Relaxed structures from a DFT study of an As vacancy near the interface of Al2O3 on cation-terminated In0.5Ga0.5As(001)

They can include metastable forms and reference structures, such as a clean host or a free molecule. Learned potentials proposed many of the starting structures, and made any amorphous part.

A periodic cell (Al116As95Ga56H4In56O196, charge -1), relaxed in HSE06:
523
Lattice="11.849 11.7451 0 -11.849 11.7451 0 0.4268 0.5867 31.418" pbc="T T T"
In -5.279 5.692 0.037
Ga -2.756 3.141 0.067
O -3.945 10.69 0.093
In -11.307 11.837 0.123
In 0.48 11.912 0.134
In -5.359 17.29 0.052
O 7.916 10.61 0.173
Ga 2.744 3.291 0.262
In -0.406 6.699 0.299
In -5.437 12.28 0.287
Ga 3.073 14.988 0.436
In -0.522 18.371 0.35
In 6.157 11.83 0.477
Ga -2.84 9.392 0.833
Ga -8.769 9.276 0.862
Ga 8.973 9.258 0.9
Ga 2.942 9.185 0.979
As -1.559 4.74 1.632
As -1.715 16.43 1.606
As 4.56 16.566 1.643
As -4.252 7.537 1.741
As 7.703 13.551 1.675
As -7.239 16.189 1.651
As -4.28 19.173 1.777
As 1.647 19.28 1.765
As 1.578 7.456 1.909
As 10.598 10.752 1.902
As -7.194 10.857 1.856
As -10.099 13.411 1.853
As 1.712 13.487 1.864
As -1.383 10.955 1.959
As 4.485 10.659 2.068
In 0.023 15.115 3.045
In 0.094 3.235 3.092
In -5.321 14.438 3.11
In 6.046 15.025 3.14
Ga 3.249 5.954 3.171
Ga -2.915 6.113 3.237
In -5.803 9.099 3.215
Ga 9.084 12.106 3.24
Ga 3.126 17.91 3.214
In 6.074 8.951 3.288
In 0.052 9.201 3.312
Ga -2.798 17.841 3.268
In 0.192 20.859 3.315
Ga -8.688 12.103 3.384
Ga 3.023 12.137 3.415
Ga -3.021 12.314 3.376
As 1.743 4.613 4.637
As 7.684 10.548 4.644
As 1.735 16.406 4.626
As -1.477 1.861 4.711
As -4.239 4.664 4.729
As -1.508 7.603 4.69
As 4.39 7.573 4.71
As -7.43 7.685 4.698
As -4.189 10.535 4.717
As -7.29 13.572 4.741
As 4.512 13.575 4.732
As -1.46 13.672 4.733
As -4.216 16.353 4.666
As -1.47 19.389 4.716
As -10.063 10.572 4.772
As 1.721 10.557 4.797
In 0.121 0.324 6.128
In 0.161 6.138 6.088
In 6.041 6.089 6.106
In -5.826 6.19 6.137
In 6.079 12.006 6.125
In 0.076 12.086 6.141
In 0.157 17.897 6.116
Ga -2.85 3.245 6.209
Ga 3.107 3.213 6.172
Ga -8.758 9.107 6.241
Ga -2.849 9.074 6.183
Ga 3.076 9.066 6.211
Ga 9.023 9.108 6.165
In -5.807 11.992 6.19
Ga -2.841 15.035 6.224
Ga 3.085 15.005 6.162
As 1.721 1.752 7.641
As -1.45 4.714 7.628
As 4.444 4.692 7.645
As 1.695 7.599 7.645
As 7.623 7.611 7.591
As -1.488 10.578 7.623
As 4.466 10.563 7.625
As 10.377 10.595 7.619
As -4.2 13.488 7.649
As 1.715 13.516 7.623
As 7.636 13.484 7.645
As 4.443 16.469 7.633
As -4.227 7.62 7.651
As -7.39 10.559 7.7
As -1.444 16.479 7.659
As 1.707 19.362 7.653
In 0.117 3.217 9.098
Ga 3.08 6.146 9.099
Ga -2.834 6.161 9.091
In -5.809 9.079 9.141
In 0.09 9.094 9.078
In 6.041 9.072 9.081
Ga -8.779 12.033 9.121
Ga -2.848 12.026 9.111
Ga 3.078 12.035 9.076
Ga 9.012 12.028 9.109
In -5.805 14.959 9.093
In 0.117 14.967 9.106
In 6.035 14.978 9.08
Ga -2.839 17.932 9.085
Ga 3.077 17.906 9.109
In 0.092 20.845 9.082
As 1.686 10.566 10.54
As -4.207 4.699 10.559
As 1.691 4.71 10.57
As -1.478 7.616 10.58
As 4.45 7.6 10.571
As -4.206 10.549 10.59
As 7.636 10.54 10.561
As -10.175 10.563 10.567
As -7.412 13.514 10.578
As -1.472 13.489 10.585
As 4.437 13.513 10.554
As 10.375 13.494 10.587
As -4.207 16.456 10.553
As 1.695 16.459 10.574
As 4.447 19.337 10.6
As -1.482 19.374 10.583
Ga -2.841 3.243 12.021
Ga 3.054 3.245 12.01
Ga -2.863 9.055 12.043
Ga 3.028 9.061 11.969
Ga 8.979 9.063 12.038
In -5.784 12.061 12.02
In 6.068 12.06 11.998
Ga -2.84 14.994 12.012
Ga 3.058 14.987 12.003
Ga 3.022 20.803 11.988
In -5.777 6.151 12.075
In 0.114 6.162 12.073
In 6.066 6.159 12.062
In 0.111 12.012 12.06
In 11.951 12.016 12.074
In 0.111 17.912 12.071
As -7.434 10.531 13.367
As 4.419 10.533 13.354
As 1.669 1.829 13.493
As -1.47 4.67 13.545
As 4.437 4.681 13.493
As -1.51 10.51 13.502
As 10.327 10.514 13.508
As -4.207 13.568 13.489
As 1.674 13.57 13.485
As 7.637 13.559 13.487
As -1.469 16.417 13.542
As 4.439 16.416 13.496
As -4.179 7.594 13.586
As 1.684 7.657 13.55
As -4.184 19.342 13.58
As 1.678 19.399 13.56
Ga -8.762 12.03 14.767
Ga 3.092 12.028 14.76
Ga 3.066 6.135 14.943
In -5.852 9.148 14.884
In 5.996 9.151 14.879
Ga -2.85 12.05 14.893
Ga 8.993 12.052 14.903
Ga 3.069 17.876 14.943
In -5.86 14.957 14.995
In 5.991 14.951 14.998
In 0.094 3.239 15.088
Ga -2.811 6.08 15.076
In -0.026 9.007 15.05
In 0.098 14.983 15.078
Ga -2.815 17.826 15.07
In -0.029 20.759 15.052
As -10.245 10.718 16.222
As 1.611 10.713 16.213
As -4.393 10.775 16.306
As 7.452 10.772 16.312
As -7.324 13.244 16.337
As 4.524 13.24 16.338
As 4.512 7.586 16.38
As 4.512 19.328 16.384
As 1.768 4.718 16.494
As -1.47 13.367 16.481
As 10.373 13.368 16.489
As -4.196 16.3 16.529
As 7.653 16.297 16.531
As 1.771 16.458 16.491
As -1.443 7.458 16.681
As -1.449 19.206 16.677
Ga 2.903 9.063 17.414
Ga 2.902 20.81 17.413
Ga -3.091 9.115 17.49
Ga 8.757 9.116 17.498
Ga -8.773 14.667 17.636
Ga 3.079 14.667 17.637
In -5.431 6.449 17.797
In 6.417 6.453 17.793
In 0.414 0.519 18.002
In 0.421 12.26 17.988
Ga -2.97 14.582 18.005
Ga 8.872 14.582 18.012
O 1.538 8.009 18.164
O 1.539 19.754 18.164
In 0.499 6.199 18.308
In 6.094 12.147 18.275
In -5.751 12.152 18.274
In 0.493 17.947 18.291
O -4.462 8.163 18.389
O 7.387 8.162 18.396
O 1.624 2.136 18.591
O 1.627 13.876 18.589
O -3.991 13.252 18.925
O 7.848 13.252 18.932
H -2.216 3.717 19.046
O -7.507 15.088 18.952
O 4.346 15.088 18.956
H -2.202 15.461 19.034
O -9.01 10.025 19.094
O 2.833 10.029 19.094
O -3.088 10.163 19.113
O 8.763 10.161 19.123
O 3.369 6.019 19.519
O 3.384 17.771 19.527
Al 1.373 8.999 19.591
O -7.484 12.457 19.599
O 4.366 12.452 19.604
Al 1.381 20.737 19.596
O -6.099 10.263 19.673
O 5.745 10.255 19.679
O 0.724 4.63 19.773
Al 4.585 4.847 19.797
Al -4.613 9.3 19.752
O -0.324 9.345 19.843
Al 7.235 9.299 19.759
O 0.728 16.37 19.754
Al 4.593 16.592 19.802
O -5.78 17.589 19.784
O 6.084 17.578 19.792
O -0.182 11.767 19.91
O 11.654 11.779 19.92
O -0.311 21.098 19.858
Al 1.168 2.967 20.078
Al -1.643 10.636 20.114
Al 10.21 10.639 20.123
Al -7.783 10.801 20.142
Al 4.062 10.795 20.145
Al 1.171 14.709 20.073
O -0.05 6.96 20.465
O -0.035 18.711 20.461
Al -7.444 14.005 20.574
Al 4.397 14.003 20.574
Al -3.801 13.232 20.743
Al 8.036 13.228 20.748
O -0.361 2.505 20.834
O 2.284 8.331 20.95
O -5.542 13.963 20.898
O 6.297 13.966 20.909
O -0.349 14.242 20.851
Al 3.103 6.817 20.996
Al 3.118 18.562 21.009
O 2.298 20.074 20.954
O 2.622 2.938 21.089
O -2.241 12.237 21.1
O 9.596 12.235 21.108
O 2.624 14.683 21.082
O -4.637 8.214 21.189
O 7.212 8.209 21.197
Al 0.482 17.264 21.233
Al 0.458 5.518 21.255
Al -0.824 8.341 21.331
Al -0.809 20.089 21.338
Al -5.622 6.712 21.359
Al 6.21 6.714 21.354
O -2.238 9.538 21.398
O -7.07 15.773 21.378
O 4.769 15.778 21.389
O -2.236 21.278 21.404
O -3.243 14.845 21.501
O 8.589 14.843 21.51
Al -0.387 12.561 21.583
Al 11.447 12.58 21.608
O -8.636 10.64 21.793
O 3.207 10.634 21.799
O -4.462 11.948 21.916
O 7.372 11.936 21.914
Al -5.109 15.435 21.906
Al 6.744 15.443 21.924
Al -1.532 3.282 21.954
O 2.128 5.67 21.995
O 4.564 6.927 21.975
Al -1.521 15.028 21.965
O 2.14 17.406 21.993
O 4.578 18.657 21.987
O -0.892 4.915 22.243
O -7.505 12.955 22.166
O 4.328 12.957 22.17
O -0.857 16.66 22.226
O -4.888 17.185 22.343
Al 3.077 4.085 22.436
O -10.584 12.676 22.372
O 1.267 12.68 22.38
Al 3.101 15.829 22.428
O 6.941 17.19 22.375
O -1.939 7.393 22.458
Al -3.333 8.557 22.486
O 0.355 9.046 22.515
Al 2.17 9.261 22.468
O -1.927 19.132 22.463
Al -3.33 20.287 22.485
O 0.37 20.776 22.531
Al 2.188 21.008 22.47
Al -5.824 12.849 22.603
Al 6.011 12.845 22.591
Al -2.83 11.502 22.797
Al 9.017 11.476 22.787
Al -8.951 12.137 22.795
Al 2.894 12.124 22.804
O -0.945 11.444 22.994
O 10.9 11.418 22.991
O -0.828 2.329 23.27
O -0.817 14.127 23.316
O -5.279 14.446 23.357
O 6.545 14.438 23.363
Al -1.6 6.035 23.497
Al -1.537 17.774 23.481
O 1.602 3.747 23.587
O 2.902 8.109 23.618
O 1.644 15.484 23.587
O 2.938 19.858 23.615
O 4.16 4.759 23.691
O 8.572 9.949 23.654
O -3.271 9.971 23.653
O 4.177 16.484 23.726
Al 1.04 2.059 23.78
Al 3.793 6.556 23.788
O -4.209 7.696 23.825
Al -0.036 10.211 23.805
Al 1.037 13.812 23.78
Al 3.867 18.313 23.805
O -4.208 19.411 23.834
Al -0.02 21.955 23.812
O 8.882 12.877 23.942
O -2.959 12.91 23.951
Al -4.524 17.71 24.025
Al -4.633 6.017 24.084
O 1.789 10.311 24.072
O 1.807 22.065 24.064
O -2.856 16.899 24.233
O -2.924 5.195 24.274
O -9.042 13.05 24.336
O -0.123 6.361 24.442
O -5.636 12.21 24.356
O 6.202 12.2 24.353
O 2.817 13.001 24.362
O -0.079 18.102 24.443
Al -4.468 13.515 24.592
Al 7.382 13.497 24.569
Al 1.157 5.109 24.695
O 5.273 6.799 24.721
Al 1.215 16.859 24.674
O 5.349 18.594 24.704
Al 10.319 13.432 24.926
Al -1.518 13.456 24.946
Al -3.657 8.947 25.083
Al 2.391 8.95 25.089
Al 8.205 8.927 25.088
Al 2.423 20.709 25.079
O 0.248 1.439 25.225
O 2.59 5.961 25.202
O -0.835 9.548 25.22
O 0.269 13.199 25.241
Al -6.801 16.457 25.235
O -5.028 16.545 25.245
O 2.634 17.745 25.201
O -0.818 21.295 25.233
Al 5.045 16.273 25.258
O 6.779 16.496 25.25
O -5.477 9.549 25.384
O 6.375 9.528 25.365
O -2.377 7.567 25.577
O -2.347 19.297 25.566
Al -3.327 4.137 25.732
Al -0.466 7.757 25.717
Al -3.264 15.899 25.721
Al -0.427 19.502 25.718
O -1.613 3.363 25.819
Al -5.762 11.232 25.831
Al 6.127 11.212 25.814
Al -6.423 8.166 25.908
Al 5.394 8.157 25.86
Al 3.716 13.12 25.883
Al -8.148 13.239 25.863
O -7.234 14.819 25.943
O -1.554 15.131 25.894
O 7.854 14.239 26.028
O -3.94 14.272 26.041
O 4.579 14.706 26.025
O 1.231 8.313 26.219
O 3.72 8.718 26.207
O 1.257 20.07 26.201
O 3.745 20.5 26.204
O 1.018 4.308 26.278
O 9.761 12.241 26.292
O -2.08 12.257 26.285
O 1.117 16.044 26.252
O 4.612 11.727 26.509
O -7.261 11.837 26.499
O -3.252 9.706 26.679
O 8.599 9.693 26.681
Al -1.571 10.5 26.681
Al 10.301 10.504 26.696
Al 0.752 1.04 26.827
Al 0.746 12.738 26.826
O 4.454 5.418 26.865
Al 2.632 16.955 26.929
O 4.506 17.052 26.864
Al 2.577 5.113 26.977
O 0.258 11.124 27.042
Al -0.413 3.663 27.109
O -0.727 6.545 27.068
Al -2.494 6.642 27.072
O -5.261 7.419 27.066
O 6.515 7.525 27.113
O 2.42 13.102 27.139
O -9.45 13.24 27.096
Al -0.279 15.383 27.139
O -0.699 18.268 27.077
Al -2.457 18.409 27.079
O 0.258 22.916 27.068
O 6.993 12.003 27.192
O -4.897 12.07 27.158
O -3.195 5.054 27.274
O -3.174 16.822 27.253
Al -3.406 13.034 27.389
Al 8.472 13.039 27.393
Al 2.6 8.07 27.592
Al 2.626 19.873 27.592
Al -7.073 15.45 27.703
Al 4.762 15.328 27.8
O -0.285 2.055 27.867
O -0.254 13.758 27.883
O 1.923 18.248 27.948
O 1.903 6.448 27.966
Al -4.199 8.829 28.024
Al 7.616 8.874 28.036
Al 5.503 6.402 28.143
Al 5.582 18.046 28.114
O 3.046 3.82 28.173
O -1.039 9.428 28.182
O -1.009 21.185 28.201
Al -6.426 12.162 28.323
O 3.007 15.681 28.25
O -5.774 9.645 28.379
Al 5.524 11.875 28.37
O -6.956 13.878 28.43
O -5.743 16.455 28.442
O 4.183 19.283 28.377
Al 0.249 6.208 28.469
O -2.984 7.471 28.483
O 4.136 7.606 28.462
O 6.016 9.78 28.478
O 4.833 13.701 28.469
O 8.605 14.42 28.525
O 6.159 16.314 28.501
Al 0.284 17.958 28.484
O -3.001 19.234 28.466
Al 0.398 10.309 28.568
O -3.515 14.448 28.631
Al 0.398 22.13 28.609
O -0.067 4.488 28.7
O 1.946 9.424 28.729
Al -8.777 13.696 28.741
Al 7.918 15.972 28.739
Al -4.043 16.119 28.652
O 0.244 16.196 28.706
O 1.998 21.276 28.683
O -2.587 12.087 28.783
Al 3.159 13.203 28.772
O 9.312 12.105 28.865
O 3.806 11.59 29.119
O -8.129 11.913 29.089
Al -1.083 12.914 29.259
Al 10.723 13.072 29.278
Al -6.631 8.54 29.403
Al -1.856 8.488 29.471
Al 5.201 8.581 29.489
O -3.398 9.524 29.503
O 8.445 9.55 29.487
Al 1.741 15.534 29.54
Al -1.858 20.23 29.462
O -5.671 7.076 29.741
O -0.415 7.197 29.701
O 0.094 11.642 29.712
O -0.424 18.918 29.705
O -0.004 23.457 29.749
O 6.183 7.135 29.771
Al -8.778 10.488 29.753
Al -3.783 11.174 29.767
Al 8.164 11.206 29.841
O -5.339 11.995 29.759
O 1.712 2.103 29.898
Al 2.979 10.302 29.874
O 6.587 12.032 29.852
O 1.935 13.792 29.873
Al 0.683 3.539 30.043
O -3.553 4.765 30.439
O -3.712 16.423 30.374
O -0.938 2.673 30.548
O -7.62 9.389 30.547
O -1.424 13.967 30.59
Ga -3.168 14.544 30.612
H -7.717 14.946 30.64
O 4.165 9.279 30.696
O 2.167 16.432 30.934
H 4.549 14.697 31.045
O 1.562 4.619 31.087
O -1.36 8.894 31.169
O -1.402 20.589 31.168
O -9.608 10.814 31.259
O 2.178 10.798 31.341
